Relaxed crystal structures

Sb3TeS2 (P-3m1), relaxed in r2SCAN+rVV10:
{"group": "P-3m1", "cell": {"a": 4.079, "c": 23.11}, "sites": [["Sb", "2c", 0, 0, 0.1466], ["Sb", "2d", "1/3", "2/3", 0.2938], ["Sb", "2d", "1/3", "2/3", 0.5347], ["Te", "2d", "1/3", "2/3", 0.0694], ["S", "2c", 0, 0, 0.3515], ["S", "2d", "1/3", "2/3", 0.7798]]}

Bi3TeS2 (P-3m1), relaxed in r2SCAN+rVV10:
{"group": "P-3m1", "cell": {"a": 4.205, "c": 23.375}, "sites": [["Bi", "2c", 0, 0, 0.145], ["Bi", "2d", "1/3", "2/3", 0.2946], ["Bi", "2d", "1/3", "2/3", 0.5378], ["Te", "2d", "1/3", "2/3", 0.0681], ["S", "2c", 0, 0, 0.3524], ["S", "2d", "1/3", "2/3", 0.7797]]}

Bi3Se2S (P-3m1), relaxed in r2SCAN+rVV10:
{"group": "P-3m1", "cell": {"a": 4.173, "c": 23.278}, "sites": [["Bi", "2c", 0, 0, 0.1141], ["Bi", "2d", "1/3", "2/3", 0.2783], ["Bi", "2d", "1/3", "2/3", 0.5384], ["S", "2d", "1/3", "2/3", 0.0572], ["Se", "2c", 0, 0, 0.3456], ["Se", "2d", "1/3", "2/3", 0.8026]]}

Sb3TeSe2 (P-3m1), relaxed in r2SCAN+rVV10:
{"group": "P-3m1", "cell": {"a": 4.153, "c": 23.683}, "sites": [["Sb", "2c", 0, 0, 0.1405], ["Sb", "2d", "1/3", "2/3", 0.2929], ["Sb", "2d", "1/3", "2/3", 0.5334], ["Te", "2d", "1/3", "2/3", 0.0663], ["Se", "2c", 0, 0, 0.3557], ["Se", "2d", "1/3", "2/3", 0.7832]]}

As3TeSe2 (P-3m1), relaxed in r2SCAN+rVV10:
{"group": "P-3m1", "cell": {"a": 3.848, "c": 22.685}, "sites": [["As", "2c", 0, 0, 0.1471], ["As", "2d", "1/3", "2/3", 0.2979], ["As", "2d", "1/3", "2/3", 0.5281], ["Te", "2d", "1/3", "2/3", 0.0738], ["Se", "2c", 0, 0, 0.3603], ["Se", "2d", "1/3", "2/3", 0.7772]]}
